Relaxed crystal structures

ZnSnAs2 (I-42d), relaxed in HSE06+D3:
{"group": "I-42d", "cell": {"a": 5.799, "c": 11.613}, "sites": [["Zn", "4a", 0, 0, 0], ["Sn", "4b", 0, 0, 0.5], ["As", "8d", 0.2287, 0.25, 0.125]]}
